Relaxed structures from a DFT study of these cases:
- an O vacancy near the interface of amorphous Al2O3 on amorphous In3GaZn2O8
- an O vacancy with added H near the interface of amorphous Al2O3 on amorphous In3GaZn2O8

They can include metastable forms and reference structures, such as a clean host or a free molecule. Learned potentials proposed many of the starting structures, and made any amorphous part.

A periodic cell (Al52Ga10HIn30O157Zn20, charge +3), relaxed in r2SCAN:
270
Lattice="11 0 0 0 11 0 0 0 26.1985" pbc="T T T"
O 7.514 9.444 0.247
O 0.33 10.128 0.206
In 8.297 3.471 0.317
In 2.528 3.786 0.565
O 5.58 7.109 0.601
Zn 3.538 0.404 0.742
Zn 6.858 0.187 0.805
Ga 5.735 5.224 1.026
O 9.252 5.153 0.982
In 3.508 7.448 1.052
In 9.373 9.148 1.093
O 5.97 3.182 1.161
O 1.359 7.779 1.194
O 3.855 5.214 1.406
In 0.077 6.101 1.385
Zn 0.043 2.575 1.541
O 9.201 2.242 1.736
O 3.259 9.72 1.67
O 3.288 2.102 1.891
Zn 1.329 9.753 1.929
O 1.059 4.053 2.28
O 9.367 7.519 2.43
O 5.812 0.107 2.461
O 0.848 0.882 2.5
Zn 8.44 5.724 2.64
O 8.779 10.559 2.578
In 5.293 2.135 2.789
O 6.513 5.613 2.765
O 4.007 7.295 3.125
Ga 10.297 0.237 3.348
Ga 2.305 1.622 3.414
Zn 4.125 5.218 3.384
In 4.327 9.564 3.436
Zn 8.86 2.787 3.527
O 0.509 6.574 3.612
O 0.134 9.525 3.572
O 7.147 2.008 3.908
O 9.432 4.557 4.007
Zn 2.28 7.173 4.052
Ga 10.137 7.802 4.123
In 7.264 10.731 4.143
O 3.524 0.46 4.224
O 4.661 3.546 4.251
In 0.644 4.513 4.301
O 6.111 8.983 4.271
In 6.419 6.946 4.502
O 9.998 1.488 4.626
O 2.668 5.398 4.838
O 1.757 2.637 4.863
O 2.843 8.807 4.972
O 8.524 7.213 5.07
Zn 1.105 9.621 5.248
In 6.343 2.947 5.574
O 6.839 5.055 5.64
O 8.635 10.189 5.807
O 6.25 0.552 5.899
O 10.862 8.195 5.921
Zn 4.252 0.553 5.984
In 8.957 5.101 6.016
In 3.204 3.878 6.07
O 0.105 4.869 6.316
O 5.278 7.08 6.343
Zn 1.156 1.629 6.45
In 9.159 1.081 6.505
O 4.603 2.394 6.677
O 8.169 3.022 6.704
In 3.735 8.27 6.755
O 1.347 10.696 6.788
Zn 0.411 6.622 6.989
In 8.863 8.433 6.958
Zn 5.899 5.524 7.267
O 4.266 10.164 7.484
O 10.666 1.853 7.608
O 9.378 6.483 7.644
O 2.154 2.864 7.673
In 6.461 10.698 7.769
O 1.919 7.812 7.86
O 4.247 4.768 8.051
Ga 0.942 9.51 8.099
O 7.185 8.832 8.285
O 8.178 0.773 8.413
In 3.982 2.618 8.657
O 10.244 9.154 8.736
In 7.974 2.936 8.802
O 6.933 4.838 8.86
In 0.413 3.098 9.036
O 5.364 0.975 9.208
Zn 8.706 5.748 9.284
In 3.833 10.562 9.578
O 9.584 4.02 9.656
O 1.849 9.81 9.724
Zn 2.341 7.608 9.816
In 5.046 5.277 9.968
In 8.969 0.194 10.337
O 2.834 1.402 10.298
O 1.798 4.001 10.263
In 6.772 8.462 10.335
O 4.544 8.798 10.348
Ga 10.273 8.201 10.379
O 10.632 1.484 10.476
O 8.663 7.284 10.495
O 4.738 3.318 10.56
Zn 1.107 0.346 10.688
O 0.663 7.069 10.68
O 7.803 2.076 10.755
O 3.301 6.3 10.909
Zn 5.941 1.734 11.003
O 7.219 10.365 11.03
O 6.144 6.552 11.141
Ga 3.016 3.028 11.277
O 10.141 9.671 11.55
In 9.303 3.034 11.8
In 1.417 5.426 11.85
Zn 7.986 6.35 12.157
In 4.491 7.51 12.155
H 2.908 0.709 12.429
O 10.905 4.05 12.406
O 2.03 0.294 12.542
O 7.939 4.514 12.542
O 5.146 1.168 12.691
Zn 6.184 10.518 12.726
O 2.843 3.977 12.779
O 6.089 8.611 12.781
O 9.937 1.38 13.268
Ga 9.897 9.021 13.293
O 8.636 7.667 13.422
O 0.551 8.299 13.723
Ga 0.678 1.242 13.763
O 3.373 7.738 13.843
In 2.264 9.486 13.817
O 5.613 3.865 14.13
Al 10.998 4.174 14.15
O 1.004 5.604 14.059
Ga 5.801 2.025 14.211
Al 7.474 4.183 14.212
O 7.622 2.381 14.42
Zn 3.764 4.355 14.378
In 7.094 8.474 14.625
O 0.982 2.786 14.665
O 6.527 10.54 14.673
O 9.395 9.914 14.847
O 1.05 10.859 14.838
O 9.424 4.484 14.9
Al 0.671 7.037 14.961
In 9.017 1.037 15.239
O 7.231 5.683 15.28
O 3.997 5.793 15.783
O 10.127 7.211 15.83
O 3.025 9.407 15.771
O 5.189 1.543 15.93
Al 8.931 5.889 15.897
Al 3.611 7.66 15.863
O 5.569 7.68 15.927
O 2.991 3.529 16.23
O 1.894 6.925 16.186
Al 6.136 0.06 16.309
Al 5.72 5.84 16.344
Al 9.725 8.93 16.336
Al 1.187 2.62 16.486
Al 1.763 10.487 16.455
O 10.342 2.067 16.627
Al 2.308 5.2 16.649
O 8.026 8.47 16.627
O 7.796 0.377 16.858
O 2.037 1.149 16.926
O 0.609 4.309 16.93
Al 4.489 2.848 16.969
O 0.222 9.647 17.049
O 5.688 4.171 17.163
Al 9.719 3.533 17.428
O 5.449 9.833 17.369
O 8.831 5.103 17.46
Al 6.49 8.26 17.502
O 7.977 2.849 17.846
O 3.816 7.75 17.848
O 6.576 6.391 17.933
Al 7.213 4.438 18.093
O 2.532 10.234 18.247
Al 7.858 1.209 18.41
O 2.493 5.307 18.403
Al 4.054 9.403 18.361
O 4.152 2.041 18.475
Al 2.482 1.143 18.762
O 1.366 2.595 18.814
Al 0.773 9.592 18.781
Al 2.679 6.955 18.948
Al 1.103 4.379 19.136
O 6.402 0.576 19.199
O 10.128 3.485 19.207
O 1.288 7.967 19.211
O 6.773 8.536 19.25
O 9.281 0.884 19.413
O 10.113 9.083 19.383
O 10.995 5.723 19.496
O 0.752 0.228 19.591
Al 10.835 1.858 19.582
Al 7.17 6.8 19.679
O 7.454 4.731 19.851
Al 5.008 1.528 19.979
Al 9.383 5.024 20.02
O 8.877 6.791 20.038
Al 10.615 7.416 19.961
O 4.484 9.363 20.144
Al 6.327 9.978 20.327
Al 9.42 10.361 20.326
O 3.305 0.867 20.421
O 3.424 6.767 20.525
O 5.862 2.829 20.944
O 1.843 4.309 20.887
O 5.9 6.389 20.862
O 7.911 10.21 21.116
O 0.391 1.931 21.306
Al 6.076 4.639 21.297
Al 4.793 7.761 21.285
O 5.502 0.351 21.43
Al 0.894 0.214 21.514
Al 3.727 10.448 21.522
Al 2.934 5.502 21.637
O 1.998 9.826 21.559
O 9.74 4.663 21.729
O 0.091 7.414 21.673
O 10.35 10.438 21.794
O 6.131 8.765 21.969
Al 1.373 3.101 22.093
O 4.342 4.569 22.196
Al 6.408 1.684 22.264
Al 1.654 8.16 22.407
Al 0.127 5.758 22.571
O 3.598 8.311 22.56
O 8.1 2.139 22.677
Al 7.528 9.496 22.683
O 7.13 4.775 22.801
O 1.909 6.335 22.789
Al 8.682 3.864 22.899
O 2.76 2.394 22.975
O 0.686 4.085 23.313
O 3.908 10.889 23.345
O 0.963 0.436 23.462
Al 4.119 3.392 23.503
O 8.965 8.852 23.507
Al 10.421 9.986 23.477
O 7.003 10.985 23.645
O 5.554 2.354 23.685
Al 2.599 0.883 23.901
O 0.716 8.805 23.89
O 10.118 5.926 24.019
O 5.002 6.427 24.05
Al 8.332 1.234 24.232
Al 6.535 5.708 24.212
Al 4.105 7.878 24.182
Al 5.345 10.753 24.376
O 9.251 3.479 24.547
Al 9.285 7.356 24.489
O 9.765 0.288 24.6
O 7.568 7.042 24.831
O 5.349 9.048 24.819
Al 10.933 4.133 24.89
O 3.99 3.398 25.28
O 2.789 8.034 25.334
Al 0.441 0.728 25.36
O 2.261 0.778 25.584
Al 5.658 2.591 25.593
O 6.552 4.542 25.552
Al 1.005 8.445 25.647
O 7.416 1.739 25.667
O 5.142 0.748 25.841
O 0.332 2.486 25.798
Al 6.537 8.153 25.793
O 10.245 7.808 25.9
O 1.024 5.056 25.972

A periodic cell (Al52Ga10HIn30O157Zn20, charge +3), relaxed in r2SCAN:
270
Lattice="11 0 0 0 11 0 0 0 26.1985" pbc="T T T"
O 7.512 9.448 0.242
O 0.338 10.133 0.2
In 8.3 3.481 0.307
In 2.519 3.776 0.56
O 5.582 7.107 0.612
Zn 3.551 0.395 0.744
Zn 6.865 0.194 0.806
Ga 5.726 5.219 1.032
O 9.244 5.165 0.977
In 3.507 7.442 1.056
In 9.377 9.164 1.077
O 5.963 3.181 1.162
O 1.361 7.786 1.197
O 3.846 5.207 1.407
In 0.067 6.113 1.371
Zn 0.033 2.568 1.534
O 9.191 2.24 1.722
O 3.258 9.713 1.67
O 3.286 2.094 1.891
Zn 1.328 9.761 1.927
O 1.058 4.035 2.272
O 9.352 7.529 2.405
O 5.797 0.102 2.456
O 0.834 0.875 2.488
Zn 8.42 5.738 2.63
O 8.764 10.57 2.558
In 5.286 2.134 2.786
O 6.496 5.6 2.775
O 3.999 7.282 3.133
Ga 10.281 0.237 3.343
Ga 2.289 1.616 3.403
Zn 4.097 5.198 3.383
In 4.306 9.557 3.446
Zn 8.836 2.784 3.51
O 0.492 6.563 3.587
O 0.12 9.527 3.56
O 7.133 2.005 3.91
O 9.404 4.553 3.982
Zn 2.261 7.16 4.04
Ga 10.123 7.796 4.091
In 7.238 10.72 4.12
O 3.486 0.442 4.227
O 4.637 3.528 4.261
In 0.62 4.498 4.279
O 6.082 8.971 4.293
In 6.374 6.925 4.512
O 9.996 1.5 4.614
O 2.644 5.385 4.833
O 1.736 2.626 4.851
O 8.496 7.194 5.032
O 2.812 8.795 4.963
Zn 1.081 9.619 5.244
In 6.308 2.921 5.585
O 6.808 5.034 5.666
O 8.632 10.192 5.74
O 6.194 0.551 5.863
O 10.833 8.182 5.884
Zn 4.187 0.556 5.994
In 8.927 5.082 5.991
In 3.173 3.861 6.064
O 0.065 4.86 6.275
Zn 1.114 1.629 6.434
O 5.225 7.029 6.351
In 9.133 1.069 6.478
O 4.565 2.385 6.711
O 8.135 2.994 6.712
In 3.707 8.256 6.742
O 1.333 10.686 6.791
In 8.853 8.422 6.878
Zn 0.385 6.602 6.953
Zn 5.864 5.48 7.299
O 4.225 10.146 7.497
O 10.631 1.807 7.609
O 2.099 2.881 7.646
O 9.348 6.474 7.612
In 6.395 10.728 7.737
O 1.868 7.785 7.813
O 4.227 4.756 8.114
O 7.133 8.822 8.112
Ga 0.922 9.507 8.106
O 8.15 0.716 8.387
In 3.897 2.622 8.691
O 10.209 9.143 8.719
In 7.964 2.883 8.809
O 6.917 4.8 8.912
In 0.415 2.968 9.093
O 5.358 0.954 9.22
Zn 8.757 5.663 9.241
In 3.794 10.553 9.602
O 9.585 3.944 9.656
O 1.84 9.688 9.743
Zn 2.225 7.527 9.756
In 5.034 5.215 10.042
In 6.765 8.37 10.08
O 2.775 1.339 10.179
In 8.968 0.106 10.282
O 1.831 3.854 10.301
Ga 10.255 8.151 10.345
O 8.637 7.231 10.423
O 4.649 8.858 10.392
O 10.62 1.389 10.471
O 4.676 3.262 10.612
O 0.579 6.935 10.612
Zn 1.063 0.185 10.84
O 7.811 1.973 10.75
O 3.27 6.309 10.866
Zn 5.927 1.769 10.984
O 7.327 10.117 11.084
O 6.116 6.603 11.168
Ga 2.971 2.8 11.381
O 10.197 9.631 11.506
In 9.303 2.926 11.821
In 1.439 5.33 11.798
Zn 8.057 6.277 12.086
In 4.422 7.561 12.099
O 10.891 4.004 12.376
O 1.93 0.392 12.548
O 7.955 4.476 12.522
H 6.896 8.287 12.552
O 5.304 1.179 12.705
Zn 6.328 10.565 12.724
O 2.86 3.923 12.784
O 6.068 8.586 12.973
O 9.913 1.343 13.288
O 8.531 7.779 13.274
Ga 9.923 9.042 13.266
Ga 0.71 1.243 13.698
O 0.581 8.363 13.694
O 3.396 7.899 13.8
In 2.263 9.677 13.775
O 0.993 5.631 13.977
O 5.655 3.905 14.13
Al 0.004 4.188 14.108
Ga 5.853 2.067 14.223
Al 7.517 4.211 14.221
Zn 3.792 4.357 14.365
O 7.665 2.421 14.484
O 0.947 2.799 14.653
O 6.56 10.555 14.692
In 7.242 8.553 14.803
O 9.443 4.519 14.866
Al 0.709 7.072 14.887
O 9.348 9.85 14.86
O 0.959 10.915 14.911
In 9.067 1.042 15.256
O 7.276 5.73 15.281
O 4.031 5.853 15.739
O 10.142 7.225 15.761
Al 3.622 7.726 15.823
O 3.02 9.468 15.755
O 5.21 1.574 15.931
Al 8.976 5.882 15.908
O 5.621 7.728 15.952
O 1.912 6.943 16.13
O 3.02 3.569 16.197
Al 6.15 0.098 16.323
Al 5.745 5.88 16.33
Al 1.176 2.639 16.448
Al 9.784 8.922 16.375
Al 1.758 10.531 16.463
Al 2.336 5.232 16.633
O 10.347 2.087 16.655
O 8.098 8.473 16.763
O 7.818 0.395 16.867
O 2.05 1.198 16.943
Al 4.503 2.882 16.961
O 0.645 4.322 16.957
O 5.702 4.208 17.145
O 0.245 9.654 17.083
O 5.475 9.863 17.388
Al 9.707 3.523 17.473
O 8.848 5.105 17.464
Al 6.499 8.274 17.556
O 3.822 7.793 17.831
O 7.967 2.866 17.875
O 6.589 6.404 17.952
Al 7.212 4.467 18.102
O 2.543 10.275 18.257
Al 7.87 1.22 18.426
O 2.525 5.341 18.387
Al 4.062 9.441 18.362
O 4.174 2.084 18.475
Al 2.501 1.186 18.768
Al 0.801 9.615 18.812
O 1.379 2.616 18.87
Al 2.711 6.983 18.946
Al 1.129 4.404 19.113
O 6.413 0.59 19.208
O 10.123 3.492 19.232
O 1.314 7.984 19.222
O 6.77 8.541 19.294
O 9.293 0.898 19.427
O 10.137 9.095 19.403
O 0.008 5.738 19.484
O 0.758 0.244 19.621
Al 10.849 1.876 19.612
Al 7.188 6.804 19.707
O 7.463 4.758 19.86
Al 5.026 1.555 19.978
Al 9.402 5.038 20.032
Al 10.636 7.428 19.968
O 8.897 6.805 20.052
O 4.489 9.387 20.15
Al 6.334 9.999 20.348
Al 9.436 10.373 20.338
O 3.328 0.895 20.418
O 3.451 6.783 20.522
O 5.88 2.85 20.947
O 1.854 4.34 20.887
O 5.918 6.408 20.892
O 7.924 10.221 21.125
O 0.39 1.946 21.338
Al 6.086 4.655 21.31
Al 4.807 7.783 21.291
O 5.515 0.373 21.438
Al 0.895 0.229 21.539
Al 3.737 10.479 21.521
Al 2.951 5.524 21.638
O 2.012 9.849 21.569
O 9.757 4.676 21.739
O 0.112 7.422 21.678
O 10.355 10.447 21.814
O 6.132 8.792 21.986
Al 1.391 3.124 22.088
O 4.352 4.582 22.2
Al 6.416 1.706 22.268
Al 1.67 8.176 22.413
Al 0.149 5.771 22.579
O 3.606 8.317 22.566
O 8.11 2.145 22.683
Al 7.541 9.506 22.691
O 7.144 4.781 22.81
O 1.929 6.352 22.798
Al 8.696 3.871 22.902
O 2.772 2.403 22.971
O 0.71 4.102 23.317
O 3.919 10.901 23.346
O 0.975 0.445 23.478
Al 4.124 3.406 23.505
O 8.972 8.853 23.515
Al 10.425 9.986 23.491
O 5.562 2.372 23.688
O 7.014 10.987 23.657
Al 2.613 0.897 23.908
O 0.727 8.813 23.894
O 10.133 5.933 24.024
O 5.008 6.426 24.062
Al 8.336 1.234 24.236
Al 6.541 5.71 24.221
Al 4.108 7.875 24.186
Al 5.354 10.749 24.378
O 9.266 3.489 24.548
Al 9.289 7.356 24.494
O 9.771 0.293 24.608
O 7.574 7.043 24.84
O 5.348 9.047 24.827
Al 10.944 4.146 24.888
O 3.99 3.401 25.282
O 2.793 8.032 25.339
Al 0.455 0.736 25.358
O 2.275 0.787 25.591
Al 5.66 2.593 25.594
O 6.553 4.543 25.558
Al 1.014 8.45 25.649
O 7.419 1.747 25.666
O 5.149 0.75 25.84
O 0.352 2.496 25.795
Al 6.536 8.151 25.8
O 10.253 7.812 25.899
O 1.028 5.068 25.975

A periodic cell (Al52Ga10HIn30O157Zn20, charge +3), relaxed in r2SCAN:
270
Lattice="11 0 0 0 11 0 0 0 26.1985" pbc="T T T"
O 7.502 9.443 0.242
O 0.298 10.123 0.196
In 8.29 3.46 0.311
In 2.506 3.786 0.601
O 5.59 7.093 0.635
Zn 3.513 0.396 0.727
Zn 6.859 0.188 0.821
Ga 5.717 5.207 1.049
O 9.185 5.153 1.02
In 3.498 7.448 1.066
In 9.359 9.164 1.094
O 5.937 3.171 1.188
O 1.341 7.788 1.197
In 0.007 6.131 1.344
O 3.838 5.216 1.417
Zn 0.022 2.502 1.522
O 9.175 2.209 1.72
O 3.247 9.734 1.69
O 3.284 2.075 1.889
Zn 1.311 9.749 1.927
O 1.045 3.947 2.282
O 9.322 7.514 2.406
O 5.837 0.069 2.488
O 0.836 0.816 2.512
O 8.757 10.553 2.593
Zn 8.375 5.724 2.676
In 5.277 2.098 2.821
O 6.442 5.607 2.85
O 4.009 7.314 3.123
Ga 10.273 0.206 3.393
Ga 2.3 1.571 3.393
Zn 4.189 5.25 3.389
In 4.336 9.577 3.447
Zn 8.842 2.761 3.508
O 0.486 6.533 3.547
O 0.102 9.49 3.567
O 7.123 2.023 3.926
O 9.366 4.538 4.016
Zn 2.262 7.156 4.024
Ga 10.126 7.762 4.079
O 3.638 0.55 4.249
In 7.261 10.743 4.191
O 4.685 3.536 4.276
In 0.592 4.477 4.257
O 6.057 9.016 4.445
O 9.971 1.492 4.631
In 6.402 6.945 4.613
O 1.719 2.551 4.843
O 2.633 5.36 4.75
O 2.821 8.82 4.905
O 8.515 7.185 5.052
Zn 1.076 9.592 5.238
In 6.395 2.962 5.641
O 6.803 5.051 5.844
O 8.698 10.199 5.768
In 3.185 3.771 5.872
O 10.886 8.114 5.855
Zn 4.334 0.693 6.04
O 6.328 0.675 5.982
In 8.937 5.058 6.045
O 0.082 4.823 6.268
O 5.148 6.966 6.342
Zn 1.267 1.541 6.496
In 9.204 1.06 6.555
In 3.792 8.38 6.681
O 8.223 2.986 6.808
O 1.443 10.593 6.79
O 4.654 2.602 6.862
Zn 0.434 6.563 6.936
In 8.973 8.416 6.902
O 4.333 10.249 7.404
Zn 5.76 5.527 7.463
O 10.78 1.69 7.644
O 2.109 3.059 7.571
O 9.385 6.43 7.627
O 2.025 7.683 7.761
In 6.524 10.728 7.822
O 7.301 8.824 8.112
Ga 1.071 9.393 8.125
O 8.298 0.685 8.531
O 4.125 5.149 8.569
O 10.372 8.969 8.668
In 3.808 2.909 8.794
In 7.939 2.821 8.903
In 0.394 3.054 9.007
O 6.909 4.748 9.003
O 5.519 0.986 9.237
Zn 2.643 6.476 9.227
Zn 8.765 5.671 9.262
In 3.902 10.598 9.502
O 9.595 3.963 9.692
O 1.859 9.905 9.695
O 4.958 8.862 9.915
O 2.89 1.38 9.965
In 7.067 8.418 10.117
O 1.852 3.767 10.3
O 0.864 6.802 10.348
Ga 10.519 8.063 10.313
In 5.312 5.115 10.445
O 10.608 1.533 10.522
O 8.863 7.194 10.49
In 9.009 0.187 10.564
Zn 1.19 0.488 10.636
O 4.653 3.203 10.766
O 7.84 2.043 10.889
Zn 5.946 1.703 11.028
O 3.463 6.201 11.034
H 2.239 9.242 11.035
O 6.304 6.746 11.247
O 7.393 10.106 11.3
O 10.323 9.514 11.549
Ga 2.904 2.634 11.553
In 1.544 5.314 11.711
In 4.487 7.849 11.696
In 9.391 3.122 11.842
O 2.871 9.204 11.817
Zn 8.11 6.374 12.182
O 1.959 1.179 12.351
O 7.904 4.538 12.528
O 10.847 4.442 12.554
O 5.242 1.187 12.743
O 2.78 3.991 12.818
Zn 6.108 10.466 12.788
O 9.903 1.486 13.257
O 5.285 8.752 13.294
Ga 9.941 8.98 13.311
O 8.499 7.803 13.405
In 2.242 9.619 13.644
Ga 0.708 1.426 13.651
O 0.62 8.189 13.795
O 5.593 3.937 14.145
Ga 5.824 2.094 14.227
Al 7.468 4.262 14.233
Al 10.993 4.312 14.302
Zn 3.712 4.361 14.397
O 7.621 2.483 14.526
In 6.924 8.454 14.623
O 6.652 10.57 14.698
O 1.155 10.961 14.675
O 0.815 2.842 14.777
O 1.183 5.51 14.766
O 9.495 9.966 14.824
O 9.365 4.621 14.918
In 9.008 1.067 15.218
Al 0.684 7.131 15.211
O 7.174 5.782 15.289
O 3.001 9.303 15.547
O 3.908 5.915 15.73
O 5.188 1.57 15.932
O 10.071 7.278 15.907
Al 8.857 5.97 15.971
O 5.499 7.711 16.037
O 2.938 3.575 16.223
Al 3.6 7.705 16.191
Al 6.156 0.092 16.31
Al 5.653 5.866 16.345
Al 9.659 9.015 16.337
Al 1.777 10.49 16.334
Al 2.138 5.242 16.529
O 1.877 7.127 16.474
Al 1.089 2.609 16.566
O 7.966 8.514 16.601
O 10.259 2.047 16.717
O 7.812 0.389 16.886
O 2.01 1.14 16.874
Al 4.43 2.877 16.95
O 0.233 9.684 16.965
O 0.489 4.284 17.09
O 5.623 4.216 17.155
O 5.417 9.88 17.375
Al 9.651 3.537 17.491
O 8.765 5.114 17.495
Al 6.472 8.293 17.538
O 7.899 2.872 17.911
O 6.546 6.41 17.96
O 3.856 7.807 17.992
Al 7.142 4.469 18.122
O 2.544 10.216 18.14
O 2.445 5.321 18.327
Al 7.841 1.218 18.434
O 4.124 2.046 18.452
Al 4.079 9.476 18.457
Al 2.457 1.13 18.719
Al 0.75 9.601 18.704
O 1.327 2.57 18.767
Al 2.612 6.947 18.938
Al 1.05 4.388 19.052
O 6.385 0.576 19.227
O 1.258 8.005 19.226
O 10.079 3.478 19.262
O 6.746 8.563 19.279
O 10.07 9.092 19.297
O 9.264 0.873 19.432
O 10.959 5.74 19.494
O 0.767 0.209 19.55
Al 10.812 1.847 19.571
Al 7.138 6.813 19.706
O 7.408 4.766 19.879
Al 4.987 1.548 19.962
Al 9.351 5.041 20.038
Al 10.588 7.437 19.952
O 8.846 6.816 20.059
O 4.473 9.391 20.205
Al 9.395 10.334 20.312
O 3.297 0.854 20.38
Al 6.317 9.997 20.38
O 3.377 6.771 20.516
O 1.815 4.293 20.841
O 5.822 2.855 20.936
O 5.86 6.411 20.886
O 7.907 10.203 21.149
O 0.393 1.902 21.284
Al 6.036 4.661 21.312
Al 4.749 7.767 21.303
Al 0.891 0.189 21.485
O 5.483 0.383 21.454
Al 3.723 10.49 21.542
Al 2.891 5.49 21.608
O 2.017 9.83 21.574
O 9.701 4.68 21.745
O 0.069 7.429 21.666
O 10.362 10.386 21.757
O 6.1 8.776 21.995
Al 1.356 3.096 22.062
O 4.301 4.578 22.202
Al 6.363 1.732 22.266
Al 1.643 8.149 22.405
Al 0.097 5.76 22.563
O 3.57 8.268 22.59
O 8.062 2.135 22.692
Al 7.511 9.479 22.711
O 7.095 4.772 22.814
O 1.871 6.314 22.773
Al 8.65 3.863 22.908
O 2.741 2.386 22.961
O 0.663 4.068 23.292
O 3.893 10.885 23.361
O 0.937 0.421 23.45
Al 4.077 3.408 23.519
O 8.959 8.839 23.509
Al 10.415 9.973 23.455
O 5.522 2.378 23.697
O 6.981 10.952 23.68
Al 2.571 0.879 23.896
O 0.706 8.794 23.891
O 10.12 5.932 24.027
O 4.976 6.393 24.102
Al 8.285 1.196 24.232
Al 6.516 5.692 24.239
Al 4.086 7.848 24.205
Al 5.324 10.729 24.399
Al 9.272 7.349 24.495
O 9.738 0.273 24.572
O 9.229 3.507 24.551
O 7.554 7.033 24.837
O 5.322 9.024 24.845
Al 10.924 4.115 24.876
Al 0.41 0.713 25.338
O 3.949 3.389 25.298
O 2.771 8.02 25.351
O 2.23 0.762 25.576
Al 5.63 2.591 25.61
O 6.53 4.521 25.573
Al 0.99 8.444 25.649
O 7.394 1.734 25.67
O 0.294 2.462 25.777
Al 6.526 8.139 25.812
O 5.127 0.741 25.852
O 10.23 7.793 25.913
O 0.984 5.035 25.991
